Relaxed structures: Na2SrSe2

Superlattices of Na2SrSe2 and Na2SrS2 were built with (0001) interfaces. Each has n planes of Se and then n of S, and n was varied. Indices refer to the conventional cell of the ordered crystal (P-3m1). Each stands free: its atoms and lattice relaxed, so the two kinds of layer share one in-plane lattice. The two pure crystals are given unstrained, in the same structure.

Na2SrSe2 (P-3m1), relaxed in SOGGA (VASP):
{"group": "P-3m1", "cell": {"a": 4.578, "c": 7.437}, "sites": [["Na", "2d", "1/3", "2/3", 0.3712], ["Se", "2d", "1/3", "2/3", 0.7714], ["Sr", "1a", 0, 0, 0]]}

Na2SrSeS (P3m1), 1 + 1 superlattice, relaxed in PBEsol (VASP):
{"group": "P3m1", "cell": {"a": 4.496, "c": 7.325}, "sites": [["Na", "1b", "1/3", "2/3", 0.3782], ["Na", "1c", "2/3", "1/3", 0.6355], ["S", "1b", "1/3", "2/3", 0.7685], ["Se", "1c", "2/3", "1/3", 0.2275], ["Sr", "1a", 0, 0, 0.9903]]}

Na2SrSeS (P3m1), 1 + 1 superlattice, relaxed in r2SCAN (VASP):
{"group": "P3m1", "cell": {"a": 4.515, "c": 7.382}, "sites": [["Na", "1b", "1/3", "2/3", 0.3791], ["Na", "1c", "2/3", "1/3", 0.6328], ["S", "1b", "1/3", "2/3", 0.7653], ["Se", "1c", "2/3", "1/3", 0.2319], ["Sr", "1a", 0, 0, 0.991]]}

Na2SrSeS (P3m1), 1 + 1 superlattice, relaxed in SOGGA (VASP):
{"group": "P3m1", "cell": {"a": 4.487, "c": 7.303}, "sites": [["Na", "1b", "1/3", "2/3", 0.3782], ["Na", "1c", "2/3", "1/3", 0.6356], ["S", "1b", "1/3", "2/3", 0.7689], ["Se", "1c", "2/3", "1/3", 0.2271], ["Sr", "1a", 0, 0, 0.9902]]}

Na2SrSeS (P-3m1), 2 + 2 superlattice, relaxed in PBEsol (VASP):
{"group": "P-3m1", "cell": {"a": 4.497, "c": 14.641}, "sites": [["Na", "2d", "1/3", "2/3", 0.1943], ["Na", "2d", "1/3", "2/3", 0.677], ["S", "2d", "1/3", "2/3", 0.3897], ["Se", "2d", "1/3", "2/3", 0.8809], ["Sr", "1a", 0, 0, 0], ["Sr", "1b", 0, 0, 0.5]]}

Na2SrSeS (P-3m1), 2 + 2 superlattice, relaxed in r2SCAN (VASP):
{"group": "P-3m1", "cell": {"a": 4.517, "c": 14.748}, "sites": [["Na", "2d", "1/3", "2/3", 0.1938], ["Na", "2d", "1/3", "2/3", 0.677], ["S", "2d", "1/3", "2/3", 0.3879], ["Se", "2d", "1/3", "2/3", 0.8792], ["Sr", "1a", 0, 0, 0], ["Sr", "1b", 0, 0, 0.5]]}

Na2SrSeS (P-3m1), 2 + 2 superlattice, relaxed in SOGGA (VASP):
{"group": "P-3m1", "cell": {"a": 4.489, "c": 14.594}, "sites": [["Na", "2d", "1/3", "2/3", 0.1943], ["Na", "2d", "1/3", "2/3", 0.6768], ["S", "2d", "1/3", "2/3", 0.39], ["Se", "2d", "1/3", "2/3", 0.881], ["Sr", "1a", 0, 0, 0], ["Sr", "1b", 0, 0, 0.5]]}

Na2SrSeS (P3m1), 3 + 3 superlattice, relaxed in HSE06 (VASP):
{"group": "P3m1", "cell": {"a": 4.524, "c": 22.162}, "sites": [["Na", "1b", "1/3", "2/3", 0.1323], ["Na", "1b", "1/3", "2/3", 0.4549], ["Na", "1b", "1/3", "2/3", 0.7871], ["Na", "1c", "2/3", "1/3", 0.2176], ["Na", "1c", "2/3", "1/3", 0.5389], ["Na", "1c", "2/3", "1/3", 0.8737], ["S", "1b", "1/3", "2/3", 0.2615], ["S", "1b", "1/3", "2/3", 0.5834], ["S", "1c", "2/3", "1/3", 0.4103], ["Se", "1b", "1/3", "2/3", 0.9226], ["Se", "1c", "2/3", "1/3", 0.0828], ["Se", "1c", "2/3", "1/3", 0.7381], ["Sr", "1a", 0, 0, 0.0028], ["Sr", "1a", 0, 0, 0.336], ["Sr", "1a", 0, 0, 0.658]]}

Na2SrSeS (P3m1), 3 + 3 superlattice, relaxed in PBEsol (VASP):
{"group": "P3m1", "cell": {"a": 4.496, "c": 21.97}, "sites": [["Na", "1b", "1/3", "2/3", 0.1325], ["Na", "1b", "1/3", "2/3", 0.4544], ["Na", "1b", "1/3", "2/3", 0.7869], ["Na", "1c", "2/3", "1/3", 0.218], ["Na", "1c", "2/3", "1/3", 0.539], ["Na", "1c", "2/3", "1/3", 0.8738], ["S", "1b", "1/3", "2/3", 0.2625], ["S", "1b", "1/3", "2/3", 0.584], ["S", "1c", "2/3", "1/3", 0.4095], ["Se", "1b", "1/3", "2/3", 0.9234], ["Se", "1c", "2/3", "1/3", 0.0822], ["Se", "1c", "2/3", "1/3", 0.7371], ["Sr", "1a", 0, 0, 0.0029], ["Sr", "1a", 0, 0, 0.3361], ["Sr", "1a", 0, 0, 0.6578]]}

Na2SrSeS (P3m1), 3 + 3 superlattice, relaxed in r2SCAN (VASP):
{"group": "P3m1", "cell": {"a": 4.515, "c": 22.146}, "sites": [["Na", "1b", "1/3", "2/3", 0.1332], ["Na", "1b", "1/3", "2/3", 0.4544], ["Na", "1b", "1/3", "2/3", 0.7875], ["Na", "1c", "2/3", "1/3", 0.2177], ["Na", "1c", "2/3", "1/3", 0.5383], ["Na", "1c", "2/3", "1/3", 0.873], ["S", "1b", "1/3", "2/3", 0.2614], ["S", "1b", "1/3", "2/3", 0.5827], ["S", "1c", "2/3", "1/3", 0.4105], ["Se", "1b", "1/3", "2/3", 0.9222], ["Se", "1c", "2/3", "1/3", 0.0837], ["Se", "1c", "2/3", "1/3", 0.7384], ["Sr", "1a", 0, 0, 0.003], ["Sr", "1a", 0, 0, 0.336], ["Sr", "1a", 0, 0, 0.6579]]}

Na2SrSeS (P3m1), 3 + 3 superlattice, relaxed in SOGGA (VASP):
{"group": "P3m1", "cell": {"a": 4.487, "c": 21.903}, "sites": [["Na", "1b", "1/3", "2/3", 0.1325], ["Na", "1b", "1/3", "2/3", 0.4543], ["Na", "1b", "1/3", "2/3", 0.7869], ["Na", "1c", "2/3", "1/3", 0.2181], ["Na", "1c", "2/3", "1/3", 0.539], ["Na", "1c", "2/3", "1/3", 0.8737], ["S", "1b", "1/3", "2/3", 0.2627], ["S", "1b", "1/3", "2/3", 0.5841], ["S", "1c", "2/3", "1/3", 0.4093], ["Se", "1b", "1/3", "2/3", 0.9236], ["Se", "1c", "2/3", "1/3", 0.0821], ["Se", "1c", "2/3", "1/3", 0.7369], ["Sr", "1a", 0, 0, 0.0029], ["Sr", "1a", 0, 0, 0.3361], ["Sr", "1a", 0, 0, 0.6577]]}

Na2SrSeS (P-3m1), 4 + 4 superlattice, relaxed in HSE06 (VASP):
{"group": "P-3m1", "cell": {"a": 4.526, "c": 29.545}, "sites": [["Na", "2d", "1/3", "2/3", 0.2092], ["Na", "2d", "1/3", "2/3", 0.4674], ["Na", "2d", "1/3", "2/3", 0.7267], ["Na", "2d", "1/3", "2/3", 0.9684], ["S", "2d", "1/3", "2/3", 0.0648], ["S", "2d", "1/3", "2/3", 0.8237], ["Se", "2d", "1/3", "2/3", 0.3103], ["Se", "2d", "1/3", "2/3", 0.5693], ["Sr", "2c", 0, 0, 0.1205], ["Sr", "2c", 0, 0, 0.3705]]}

Na2SrSeS (P-3m1), 4 + 4 superlattice, relaxed in PBEsol (VASP):
{"group": "P-3m1", "cell": {"a": 4.497, "c": 29.285}, "sites": [["Na", "2d", "1/3", "2/3", 0.2092], ["Na", "2d", "1/3", "2/3", 0.4675], ["Na", "2d", "1/3", "2/3", 0.7266], ["Na", "2d", "1/3", "2/3", 0.9683], ["S", "2d", "1/3", "2/3", 0.0654], ["S", "2d", "1/3", "2/3", 0.8243], ["Se", "2d", "1/3", "2/3", 0.311], ["Se", "2d", "1/3", "2/3", 0.5699], ["Sr", "2c", 0, 0, 0.1205], ["Sr", "2c", 0, 0, 0.3705]]}

Na2SrSeS (P-3m1), 4 + 4 superlattice, relaxed in r2SCAN (VASP):
{"group": "P-3m1", "cell": {"a": 4.515, "c": 29.516}, "sites": [["Na", "2d", "1/3", "2/3", 0.2091], ["Na", "2d", "1/3", "2/3", 0.4675], ["Na", "2d", "1/3", "2/3", 0.7275], ["Na", "2d", "1/3", "2/3", 0.9691], ["S", "2d", "1/3", "2/3", 0.0643], ["S", "2d", "1/3", "2/3", 0.8238], ["Se", "2d", "1/3", "2/3", 0.3096], ["Se", "2d", "1/3", "2/3", 0.5691], ["Sr", "2c", 0, 0, 0.1202], ["Sr", "2c", 0, 0, 0.3702]]}

Na2SrSeS (P-3m1), 4 + 4 superlattice, relaxed in SOGGA (VASP):
{"group": "P-3m1", "cell": {"a": 4.488, "c": 29.193}, "sites": [["Na", "2d", "1/3", "2/3", 0.2089], ["Na", "2d", "1/3", "2/3", 0.4675], ["Na", "2d", "1/3", "2/3", 0.7268], ["Na", "2d", "1/3", "2/3", 0.9683], ["S", "2d", "1/3", "2/3", 0.0655], ["S", "2d", "1/3", "2/3", 0.8245], ["Se", "2d", "1/3", "2/3", 0.311], ["Se", "2d", "1/3", "2/3", 0.57], ["Sr", "2c", 0, 0, 0.1205], ["Sr", "2c", 0, 0, 0.3704]]}

Na2SrS2 (P-3m1), relaxed in HSE06 (VASP):
{"group": "P-3m1", "cell": {"a": 4.433, "c": 7.245}, "sites": [["Na", "2d", "1/3", "2/3", 0.3719], ["S", "2d", "1/3", "2/3", 0.7676], ["Sr", "1a", 0, 0, 0]]}

Na2SrS2 (P-3m1), relaxed in SOGGA (VASP):
{"group": "P-3m1", "cell": {"a": 4.397, "c": 7.164}, "sites": [["Na", "2d", "1/3", "2/3", 0.3712], ["S", "2d", "1/3", "2/3", 0.7704], ["Sr", "1a", 0, 0, 0]]}
